Relaxed structures: Hg0.6875Zn0.3125Se0.25Te0.75/Zn0.125Cd0.875Se0.375Te0.625 on CdTe(001)

Each layer is strained to the substrate's lattice, and an alloy is one quasirandom cell.

A superlattice of the two layers (Cd20Hg18Se14Te34Zn10), relaxed in r2SCAN:
96
Lattice="9.232 0 0 0 9.232 0 0 0 35.9332" pbc="T T T"
Hg 0.19 0.013 0.831
Hg 0.2 4.61 0.757
Hg 4.415 4.637 0.859
Hg 4.435 9.2 1.012
Te 6.947 4.62 2.184
Te 6.972 9.215 2.28
Se 2.273 4.739 2.462
Se 2.248 9.105 2.546
Hg 6.912 2.333 3.773
Zn 2.217 6.892 3.755
Hg 6.97 6.883 3.836
Hg 2.321 2.347 3.908
Se 0.142 6.807 5.178
Te 4.481 6.936 5.242
Te 4.649 2.292 5.441
Te 9.204 2.406 5.39
Zn 0.025 4.784 6.592
Zn 4.639 4.69 6.668
Hg 0.022 9.068 6.677
Zn 4.523 9.152 6.746
Te 2.31 4.634 7.958
Te 6.956 4.755 8.043
Se 2.412 9.217 8.014
Te 6.812 9.12 8.15
Hg 2.335 2.253 9.466
Hg 2.328 6.98 9.516
Hg 6.928 2.36 9.647
Zn 6.906 6.905 9.608
Te 9.166 6.951 11.023
Te 4.686 6.913 11.055
Te 0.082 2.286 11.168
Te 4.557 2.305 11.206
Hg 0.143 4.674 12.682
Hg 4.492 9.154 12.745
Hg 4.48 4.679 12.755
Hg 0.135 9.176 12.759
Te 6.939 4.632 14.187
Te 6.925 9.204 14.198
Se 2.294 4.774 14.306
Se 2.316 9.066 14.316
Hg 2.35 2.321 15.645
Zn 2.24 6.912 15.617
Hg 6.833 2.303 15.723
Hg 6.902 6.917 15.818
Se 0.169 6.933 17.015
Te 0.019 2.293 17.165
Te 4.426 6.916 17.228
Te 4.561 2.285 17.354
Cd 0.074 4.758 18.541
Cd 0.135 9.083 18.574
Zn 4.561 4.646 18.653
Zn 4.474 9.164 18.695
Te 6.855 4.643 20.002
Se 2.398 9.217 20.049
Te 6.843 9.194 19.972
Te 2.391 4.615 20.144
Cd 2.322 2.168 21.6
Cd 6.929 2.289 21.592
Cd 2.348 7.047 21.591
Cd 6.9 6.933 21.653
Te 0.016 2.265 23.227
Te 4.618 2.267 23.234
Te 0.03 6.965 23.192
Te 4.6 6.963 23.25
Cd 0.11 4.636 24.78
Cd 4.516 4.619 24.781
Cd 0.009 9.209 24.905
Cd 4.62 9.228 24.903
Se 2.321 4.662 26.288
Te 6.921 4.656 26.271
Se 2.324 9.196 26.286
Se 6.92 9.181 26.276
Cd 2.373 2.311 27.593
Cd 6.869 2.204 27.677
Cd 2.36 6.935 27.749
Cd 6.877 7.016 27.84
Te 0.028 2.283 29.129
Se 0.026 6.962 29.101
Te 4.595 2.296 29.305
Se 4.592 6.968 29.284
Cd 9.192 4.725 30.535
Zn 4.619 4.76 30.533
Cd 0.086 9.137 30.627
Zn 4.531 9.134 30.608
Se 2.44 9.201 31.944
Te 6.797 4.647 32.048
Te 2.409 4.65 31.962
Te 6.81 9.21 32.018
Cd 2.384 2.209 33.413
Cd 2.365 7.026 33.475
Cd 6.848 2.294 33.661
Cd 6.88 6.946 33.688
Te 0.085 2.285 35.078
Te 0.077 6.954 35.105
Te 4.541 6.965 35.227
Te 4.516 2.263 35.26
